Relaxed surfaces of Zr4Ni2N (Fd-3m)

Miller indices refer to the conventional cell with roughly a = 12.3 Å. A slab's termination, or an adsorbate's site, needn't be the most stable one. Unless it was free, the lattice is the bulk crystal's, which may come from another functional.

A (211) slab (16 N, 32 Ni and 64 Zr atoms), relaxed in RPBE with the first 50 atoms held:
112
Lattice="8.7001 0 0 0 21.3107 0 0 0 25.046" pbc="T T F"
Zr 2.175 3.964 10.684
Ni 2.175 12.678 10.711
Zr 2.175 19.947 10.684
Zr 4.933 5.74 10.931
Zr 8.117 5.74 10.931
Zr 4.933 11.067 10.931
Zr 8.117 11.067 10.931
Ni 4.956 19.782 10.918
Ni 8.095 19.782 10.918
N 0 3.552 11.267
N 4.35 3.552 11.267
Zr 0 14.207 11.267
Zr 4.35 14.207 11.267
Zr 0.583 1.364 11.604
Zr 3.767 1.364 11.604
Ni 0.606 8.632 11.617
Ni 3.744 8.632 11.617
Zr 0.583 17.347 11.604
Zr 3.767 17.347 11.604
Zr 6.525 3.14 11.85
Zr 6.525 8.467 11.85
Ni 6.525 15.736 11.824
N 2.175 0 12.523
Zr 6.525 0 12.523
Ni 2.175 6.069 12.523
Zr 2.175 10.655 12.523
N 6.525 10.655 12.523
Ni 2.175 15.241 12.523
Ni 6.525 5.575 13.222
Zr 6.525 12.843 13.196
Zr 6.525 18.171 13.196
Zr 0.583 3.964 13.442
Zr 3.767 3.964 13.442
Ni 0.606 12.678 13.429
Ni 3.744 12.678 13.429
Zr 0.583 19.947 13.442
Zr 3.767 19.947 13.442
Zr 0 7.104 13.779
Zr 4.35 7.104 13.779
N 0 17.759 13.779
N 4.35 17.759 13.779
Ni 4.956 1.529 14.128
Ni 8.095 1.529 14.128
Zr 4.933 10.243 14.115
Zr 8.117 10.243 14.115
Zr 4.933 15.571 14.115
Zr 8.117 15.571 14.115
Ni 2.175 8.632 14.335
Zr 2.175 1.364 14.361
Zr 2.175 17.347 14.361
N 6.525 3.795 7.86
Ni 2.175 20.251 8.019
Zr 6.525 5.788 8.212
Zr 6.525 11.114 8.236
Zr 6.525 14.448 8.166
Zr 0.537 12.811 8.432
Zr 3.813 12.811 8.432
Zr 0.556 18.202 8.464
Zr 3.794 18.202 8.464
Ni 0.714 5.695 8.68
Ni 3.636 5.695 8.68
N 0.016 10.667 8.67
N 4.334 10.667 8.67
Zr 4.475 21.306 8.797
Zr 8.575 21.306 8.797
Ni 6.525 19.817 8.888
Zr 4.927 3.196 9.071
Zr 8.123 3.196 9.071
Zr 4.912 8.522 9.104
Zr 8.138 8.522 9.104
Ni 4.671 15.822 9.17
Ni 8.379 15.822 9.17
Zr 2.175 10.323 9.272
Ni 2.175 1.383 9.422
Zr 2.175 15.57 9.37
Ni 6.525 1.083 10.049
N 6.525 7.155 9.996
Zr 6.525 17.564 9.996
N 2.175 17.786 9.966
Zr 2.175 7.219 10.116
Ni 6.525 13.005 10.174
Zr 6.525 3.645 14.971
N 2.175 3.554 15.069
Zr 2.175 14.183 15.067
N 6.525 14.213 15.063
Ni 6.525 20.236 15.087
Ni 6.525 8.001 15.284
Ni 4.943 5.639 15.759
Ni 8.107 5.639 15.759
Zr 2.175 11.005 15.751
Ni 2.175 19.799 15.796
Zr 2.175 5.782 15.864
Zr 4.912 18.142 15.923
Zr 8.138 18.142 15.923
Zr 4.919 12.845 15.955
Zr 8.131 12.845 15.955
Ni 6.525 1.469 16.192
Zr 4.409 21.283 16.309
Zr 8.641 21.283 16.309
N 0.018 10.668 16.376
N 4.332 10.668 16.376
Zr 0.55 3.121 16.548
Zr 3.8 3.121 16.548
Ni 0.578 15.835 16.486
Ni 3.772 15.835 16.486
Zr 0.531 8.449 16.582
Zr 3.819 8.449 16.582
Zr 6.525 10.329 16.728
Zr 6.525 15.528 16.85
Ni 2.175 1.132 17.086
N 2.175 7.402 17.239
Zr 2.175 17.769 17.411

A (211) slab (16 N, 32 Ni and 64 Zr atoms), relaxed in RPBE with the first 59 atoms held:
112
Lattice="8.7001 0 0 0 21.3107 0 0 0 25.046" pbc="T T F"
N 6.525 3.795 6.61
Ni 2.175 20.251 6.769
Zr 6.525 14.448 6.916
Zr 6.525 5.788 6.962
Zr 6.525 11.114 6.986
Zr 0.537 12.811 7.182
Zr 3.813 12.811 7.182
Zr 0.556 18.202 7.214
Zr 3.794 18.202 7.214
Ni 0.714 5.695 7.43
Ni 3.636 5.695 7.43
N 0.016 10.667 7.42
N 4.334 10.667 7.42
Zr 4.475 21.306 7.547
Zr 8.575 21.306 7.547
Ni 6.525 19.817 7.638
Zr 4.927 3.196 7.821
Zr 8.123 3.196 7.821
Zr 4.912 8.522 7.854
Zr 8.138 8.522 7.854
Ni 4.671 15.822 7.92
Ni 8.379 15.822 7.92
Zr 2.175 10.323 8.022
Zr 2.175 15.57 8.12
Ni 2.175 1.383 8.172
N 6.525 7.155 8.746
Zr 6.525 17.564 8.746
N 2.175 17.786 8.716
Ni 6.525 1.083 8.799
Zr 2.175 7.219 8.866
Ni 6.525 13.005 8.924
Zr 2.175 3.964 9.434
Zr 2.175 19.947 9.434
Ni 2.175 12.678 9.461
Zr 4.933 5.74 9.681
Zr 8.117 5.74 9.681
Zr 4.933 11.067 9.681
Zr 8.117 11.067 9.681
Ni 4.956 19.782 9.668
Ni 8.095 19.782 9.668
N 0 3.552 10.017
N 4.35 3.552 10.017
Zr 0 14.207 10.017
Zr 4.35 14.207 10.017
Zr 0.583 1.364 10.354
Zr 3.767 1.364 10.354
Ni 0.606 8.632 10.367
Ni 3.744 8.632 10.367
Zr 0.583 17.347 10.354
Zr 3.767 17.347 10.354
Zr 6.525 3.14 10.6
Zr 6.525 8.467 10.6
Ni 6.525 15.736 10.574
N 2.175 0 11.273
Zr 6.525 0 11.273
Ni 2.175 6.069 11.273
Zr 2.175 10.655 11.273
N 6.525 10.655 11.273
Ni 2.175 15.241 11.273
Ni 6.525 5.649 11.946
Zr 6.525 18.172 11.876
Zr 6.525 12.845 11.961
Zr 0.603 3.984 12.219
Zr 3.747 3.984 12.219
Ni 0.639 12.714 12.217
Ni 3.711 12.714 12.217
Zr 0.58 19.966 12.227
Zr 3.771 19.966 12.227
Zr 0.05 7.153 12.494
Zr 4.3 7.153 12.494
N 4.36 17.761 12.517
N 8.69 17.761 12.517
Zr 4.909 10.258 12.823
Zr 8.141 10.258 12.823
Zr 4.94 15.557 12.834
Zr 8.111 15.557 12.834
Ni 4.925 1.487 12.943
Ni 8.125 1.487 12.943
Ni 2.175 8.759 13.11
Zr 2.175 17.322 13.094
Zr 2.175 1.337 13.16
Zr 6.525 3.64 13.691
N 2.175 3.551 13.845
N 6.525 14.215 13.807
Ni 6.525 20.264 13.834
Zr 2.175 14.216 13.867
Ni 6.525 8.011 13.965
Ni 4.948 5.65 14.444
Ni 8.102 5.65 14.444
Zr 2.175 11.038 14.507
Zr 2.175 5.794 14.617
Zr 4.923 18.137 14.645
Zr 8.127 18.137 14.645
Ni 2.175 19.801 14.559
Zr 4.92 12.851 14.709
Zr 8.13 12.851 14.709
Ni 6.525 1.48 14.963
N 0.02 10.68 15.114
N 4.33 10.68 15.114
Zr 4.422 21.269 15.12
Zr 8.628 21.269 15.12
Ni 0.546 15.841 15.236
Ni 3.804 15.841 15.236
Zr 0.542 3.122 15.307
Zr 3.808 3.122 15.307
Zr 0.524 8.463 15.317
Zr 3.826 8.463 15.317
Zr 6.525 10.33 15.426
Zr 6.525 15.533 15.589
Ni 2.175 1.133 15.86
N 2.175 7.429 15.976
Zr 2.175 17.746 16.143

A (211) slab (16 N, 32 Ni and 64 Zr atoms), relaxed in RPBE with the first 59 atoms held:
112
Lattice="8.7001 0 0 0 21.3107 0 0 0 25.046" pbc="T T F"
Zr 2.175 17.769 6.385
N 2.175 7.402 6.557
Ni 2.175 1.132 6.71
Zr 6.525 15.528 6.946
Zr 6.525 10.329 7.068
Zr 0.55 3.121 7.248
Zr 3.8 3.121 7.248
Zr 0.531 8.449 7.214
Zr 3.819 8.449 7.214
Ni 0.578 15.835 7.31
Ni 3.772 15.835 7.31
N 0.018 10.668 7.42
N 4.332 10.668 7.42
Zr 4.409 21.283 7.487
Zr 8.641 21.283 7.487
Ni 6.525 1.469 7.604
Zr 4.919 12.845 7.841
Zr 8.131 12.845 7.841
Zr 2.175 5.782 7.932
Zr 4.912 18.142 7.873
Zr 8.138 18.142 7.873
Ni 4.943 5.639 8.037
Ni 8.107 5.639 8.037
Zr 2.175 11.005 8.045
Ni 2.175 19.799 8
Ni 6.525 8.001 8.512
N 2.175 3.554 8.727
Zr 2.175 14.183 8.729
N 6.525 14.213 8.733
Ni 6.525 20.236 8.709
Zr 6.525 3.645 8.825
Zr 2.175 1.364 9.434
Zr 2.175 17.347 9.434
Ni 2.175 8.632 9.461
Ni 4.956 1.529 9.668
Ni 8.095 1.529 9.668
Zr 4.933 10.243 9.681
Zr 8.117 10.243 9.681
Zr 4.933 15.571 9.681
Zr 8.117 15.571 9.681
Zr 0 7.104 10.017
Zr 4.35 7.104 10.017
N 0 17.759 10.017
N 4.35 17.759 10.017
Zr 0.583 3.964 10.354
Zr 3.767 3.964 10.354
Ni 0.606 12.678 10.367
Ni 3.744 12.678 10.367
Zr 0.583 19.947 10.354
Zr 3.767 19.947 10.354
Ni 6.525 5.575 10.574
Zr 6.525 12.843 10.6
Zr 6.525 18.171 10.6
N 2.175 0 11.273
Zr 6.525 0 11.273
Ni 2.175 6.069 11.273
Zr 2.175 10.655 11.273
N 6.525 10.655 11.273
Ni 2.175 15.241 11.273
Zr 6.525 8.469 11.935
Ni 6.525 15.599 11.932
Zr 6.525 3.161 11.988
Ni 0.498 8.693 12.139
Ni 3.852 8.693 12.139
Zr 0.575 1.368 12.238
Zr 3.775 1.368 12.238
Zr 0.598 17.364 12.208
Zr 3.752 17.364 12.208
Zr 0.064 14.18 12.514
Zr 4.286 14.18 12.514
N 0.019 3.563 12.564
N 4.331 3.563 12.564
Zr 4.902 11.068 12.817
Zr 8.148 11.068 12.817
Zr 4.917 5.766 12.873
Zr 8.133 5.766 12.873
Ni 4.959 19.755 12.889
Ni 8.091 19.755 12.889
Zr 2.175 19.986 13.144
Zr 2.175 3.994 13.199
Ni 2.175 12.617 13.173
Zr 2.175 7.302 13.58
Ni 6.525 13.025 13.565
Ni 6.525 1.107 13.759
N 6.525 7.163 13.795
Zr 6.525 17.488 13.758
N 2.175 17.801 13.848
Ni 2.175 1.371 14.405
Zr 2.175 10.309 14.542
Zr 2.175 15.58 14.451
Ni 4.658 15.798 14.628
Ni 8.392 15.798 14.628
Zr 4.916 8.531 14.687
Zr 8.134 8.531 14.687
Zr 4.928 3.215 14.754
Zr 8.122 3.215 14.754
Ni 6.525 19.746 14.907
Zr 4.509 21.295 15.016
Zr 8.541 21.295 15.016
Ni 0.771 5.754 15.098
Ni 3.579 5.754 15.098
N 0.013 10.665 15.118
N 4.337 10.665 15.118
Zr 0.542 18.205 15.336
Zr 3.808 18.205 15.336
Zr 0.536 12.802 15.372
Zr 3.814 12.802 15.372
Zr 6.525 11.126 15.508
Zr 6.525 5.81 15.581
Zr 6.525 14.431 15.601
Ni 2.175 20.263 15.786
N 6.525 3.822 15.961

A (211) slab with H added as an adsorbate (1 H, 16 N, 32 Ni and 64 Zr atoms), relaxed in RPBE with the first 59 atoms held:
113
Lattice="8.7001 0 0 0 21.3107 0 0 0 25.046" pbc="T T F"
Zr 2.175 17.769 6.385
N 2.175 7.402 6.557
Ni 2.175 1.132 6.71
Zr 6.525 15.528 6.946
Zr 6.525 10.329 7.068
Zr 0.55 3.121 7.248
Zr 3.8 3.121 7.248
Zr 0.531 8.449 7.214
Zr 3.819 8.449 7.214
Ni 0.578 15.835 7.31
Ni 3.772 15.835 7.31
N 0.018 10.668 7.42
N 4.332 10.668 7.42
Zr 4.409 21.283 7.487
Zr 8.641 21.283 7.487
Ni 6.525 1.469 7.604
Zr 4.919 12.845 7.841
Zr 8.131 12.845 7.841
Zr 2.175 5.782 7.932
Zr 4.912 18.142 7.873
Zr 8.138 18.142 7.873
Ni 4.943 5.639 8.037
Ni 8.107 5.639 8.037
Zr 2.175 11.005 8.045
Ni 2.175 19.799 8
Ni 6.525 8.001 8.512
N 2.175 3.554 8.727
Zr 2.175 14.183 8.729
N 6.525 14.213 8.733
Ni 6.525 20.236 8.709
Zr 6.525 3.645 8.825
Zr 2.175 1.364 9.434
Zr 2.175 17.347 9.434
Ni 2.175 8.632 9.461
Ni 4.956 1.529 9.668
Ni 8.095 1.529 9.668
Zr 4.933 10.243 9.681
Zr 8.117 10.243 9.681
Zr 4.933 15.571 9.681
Zr 8.117 15.571 9.681
Zr 0 7.104 10.017
Zr 4.35 7.104 10.017
N 0 17.759 10.017
N 4.35 17.759 10.017
Zr 0.583 3.964 10.354
Zr 3.767 3.964 10.354
Ni 0.606 12.678 10.367
Ni 3.744 12.678 10.367
Zr 0.583 19.947 10.354
Zr 3.767 19.947 10.354
Ni 6.525 5.575 10.574
Zr 6.525 12.843 10.6
Zr 6.525 18.171 10.6
N 2.175 0 11.273
Zr 6.525 0 11.273
Ni 2.175 6.069 11.273
Zr 2.175 10.655 11.273
N 6.525 10.655 11.273
Ni 2.175 15.241 11.273
Zr 6.525 8.468 11.934
Zr 6.525 3.158 11.986
Ni 6.525 15.581 12.046
Ni 0.505 8.688 12.139
Ni 3.846 8.688 12.139
Zr 0.575 1.368 12.239
Zr 3.775 1.368 12.239
Zr 0.604 17.359 12.213
Zr 3.746 17.359 12.213
Zr 0.079 14.169 12.499
Zr 4.271 14.169 12.499
N 0.017 3.563 12.562
N 4.333 3.563 12.562
Zr 4.9 11.064 12.814
Zr 8.151 11.064 12.814
Zr 4.917 5.766 12.872
Zr 8.133 5.766 12.872
Ni 4.944 19.79 12.896
Ni 8.106 19.79 12.896
Zr 2.175 19.99 13.147
Zr 2.175 3.993 13.2
Ni 2.175 12.617 13.165
Ni 6.525 13.004 13.549
Zr 2.175 7.298 13.591
Ni 6.525 1.085 13.759
N 6.525 7.164 13.794
Zr 6.525 17.591 13.755
N 2.175 17.792 13.844
Ni 2.175 1.39 14.408
Zr 2.175 15.566 14.508
Ni 4.677 15.857 14.531
Ni 8.373 15.857 14.531
Zr 2.175 10.311 14.552
Zr 4.917 8.529 14.685
Zr 8.133 8.529 14.685
Zr 4.929 3.217 14.751
Zr 8.121 3.217 14.751
Ni 6.525 19.815 14.921
Zr 4.489 0.006 15.039
Zr 8.561 0.006 15.039
Ni 0.767 5.75 15.101
Ni 3.583 5.75 15.101
N 0.004 10.674 15.118
N 4.346 10.674 15.118
Zr 0.548 12.798 15.338
Zr 3.802 12.798 15.338
Zr 0.551 18.215 15.334
Zr 3.799 18.215 15.334
Zr 6.525 11.113 15.509
Zr 6.525 14.48 15.518
Zr 6.525 5.812 15.582
Ni 2.175 20.269 15.787
N 6.525 3.823 15.957
H 2.175 13.989 16.039

A (211) slab with H added as an adsorbate (1 H, 16 N, 32 Ni and 64 Zr atoms), relaxed in RPBE with the first 59 atoms held:
113
Lattice="8.7001 0 0 0 21.3107 0 0 0 25.046" pbc="T T F"
N 6.525 3.795 6.61
Ni 2.175 20.251 6.769
Zr 6.525 14.448 6.916
Zr 6.525 5.788 6.962
Zr 6.525 11.114 6.986
Zr 0.537 12.811 7.182
Zr 3.813 12.811 7.182
Zr 0.556 18.202 7.214
Zr 3.794 18.202 7.214
Ni 0.714 5.695 7.43
Ni 3.636 5.695 7.43
N 0.016 10.667 7.42
N 4.334 10.667 7.42
Zr 4.475 21.306 7.547
Zr 8.575 21.306 7.547
Ni 6.525 19.817 7.638
Zr 4.927 3.196 7.821
Zr 8.123 3.196 7.821
Zr 4.912 8.522 7.854
Zr 8.138 8.522 7.854
Ni 4.671 15.822 7.92
Ni 8.379 15.822 7.92
Zr 2.175 10.323 8.022
Zr 2.175 15.57 8.12
Ni 2.175 1.383 8.172
N 6.525 7.155 8.746
Zr 6.525 17.564 8.746
N 2.175 17.786 8.716
Ni 6.525 1.083 8.799
Zr 2.175 7.219 8.866
Ni 6.525 13.005 8.924
Zr 2.175 3.964 9.434
Zr 2.175 19.947 9.434
Ni 2.175 12.678 9.461
Zr 4.933 5.74 9.681
Zr 8.117 5.74 9.681
Zr 4.933 11.067 9.681
Zr 8.117 11.067 9.681
Ni 4.956 19.782 9.668
Ni 8.095 19.782 9.668
N 0 3.552 10.017
N 4.35 3.552 10.017
Zr 0 14.207 10.017
Zr 4.35 14.207 10.017
Zr 0.583 1.364 10.354
Zr 3.767 1.364 10.354
Ni 0.606 8.632 10.367
Ni 3.744 8.632 10.367
Zr 0.583 17.347 10.354
Zr 3.767 17.347 10.354
Zr 6.525 3.14 10.6
Zr 6.525 8.467 10.6
Ni 6.525 15.736 10.574
N 2.175 0 11.273
Zr 6.525 0 11.273
Ni 2.175 6.069 11.273
Zr 2.175 10.655 11.273
N 6.525 10.655 11.273
Ni 2.175 15.241 11.273
Ni 6.525 5.645 11.94
Zr 6.525 18.176 11.896
Zr 6.525 12.845 11.965
Zr 0.603 3.982 12.218
Zr 3.747 3.982 12.218
Ni 0.621 12.703 12.216
Ni 3.729 12.703 12.216
Zr 0.577 19.971 12.228
Zr 3.773 19.971 12.228
Zr 0.048 7.147 12.494
Zr 4.302 7.147 12.494
N 4.359 17.767 12.531
N 8.691 17.767 12.531
Zr 4.909 10.248 12.819
Zr 8.141 10.248 12.819
Zr 4.933 15.559 12.847
Zr 8.117 15.559 12.847
Ni 4.929 1.484 12.942
Ni 8.121 1.484 12.942
Ni 2.175 8.749 13.102
Zr 2.175 17.323 13.094
Zr 2.175 1.338 13.158
Zr 6.525 3.645 13.691
N 2.175 3.547 13.844
N 6.525 14.201 13.82
Ni 6.525 20.293 13.814
Zr 2.175 14.19 13.853
Ni 6.525 8 13.967
Ni 4.944 5.648 14.452
Ni 8.107 5.648 14.452
Zr 2.175 11.019 14.508
Ni 2.175 19.82 14.528
Zr 2.175 5.787 14.617
Zr 4.913 12.825 14.709
Zr 8.138 12.825 14.709
Zr 4.921 18.144 14.666
Zr 8.129 18.144 14.666
Ni 6.525 1.488 14.968
N 0.023 10.663 15.117
N 4.327 10.663 15.117
Zr 4.426 21.266 15.118
Zr 8.624 21.266 15.118
Ni 0.608 15.856 15.215
Ni 3.742 15.856 15.215
Zr 0.54 3.117 15.305
Zr 3.81 3.117 15.305
Zr 0.522 8.453 15.322
Zr 3.828 8.453 15.322
Zr 6.525 10.318 15.424
Zr 6.525 15.512 15.558
Ni 2.175 1.121 15.854
H 6.525 17.601 15.945
N 2.175 7.419 15.976
Zr 2.175 17.826 16.138
